Relaxed structures: P-3m1 TiS2(0001) on P63/mmc MoTe2(0001)

1 cell of TiS2(0001) on 1 of MoTe2(0001), with [2-1-10] along [11-20]; the film is strained by +3.9% and +3.9% in the plane and −2.5% along its normal. The learned potential PET-MAD placed the film on the substrate, for up to three pairs of terminations. DFT then relaxed up to 6 Å on each side of the interface, with the rest of the substrate held and the rest of the film rigid, and the same atoms of each slab alone.

The interface (4 Mo, 8 S, 8 Te and 4 Ti atoms), relaxed in r2SCAN+rVV10:
24
Lattice="3.5458 0 0 -1.7729 3.0708 0 0 0 60.48" pbc="T T F"
Te 1.768 1.024 6.615
Mo -0.007 2.048 8.405
Te 1.767 1.024 10.199
Te 0 2.047 13.677
Mo 1.773 1.024 15.472
Te 0 2.047 17.267
Te 1.773 1.024 20.796
Mo 0 2.047 22.592
Te 1.773 1.024 24.387
Te 0.028 2.042 27.826
Mo 1.802 1.018 29.617
Te 0.029 2.042 31.402
S 0.028 0.002 34.45
Ti 1.806 1.023 35.81
S 0.033 2.047 37.153
S -1.732 3.067 40.044
Ti 1.814 1.019 41.394
S 0.041 2.044 42.743
S -1.732 3.067 45.625
Ti 1.814 1.019 46.974
S 0.041 2.044 48.323
S -1.738 3.065 51.222
Ti 1.804 1.006 52.57
S 0.037 2.041 53.916

The strained slab of P-3m1 TiS2(0001) alone (8 S and 4 Ti atoms), relaxed in r2SCAN+rVV10:
12
Lattice="3.5458 0 0 -1.7729 3.0708 0 0 0 33.6" pbc="T T F"
S -1.739 3.067 7.074
Ti 1.838 1.015 8.42
S 0.034 2.044 9.769
S -1.726 3.066 12.654
Ti 1.82 1.018 14.003
S 0.047 2.042 15.353
S -1.726 3.066 18.234
Ti 1.82 1.018 19.584
S 0.047 2.042 20.933
S -1.732 3.063 23.831
Ti 1.81 1.005 25.18
S 0.043 2.039 26.526
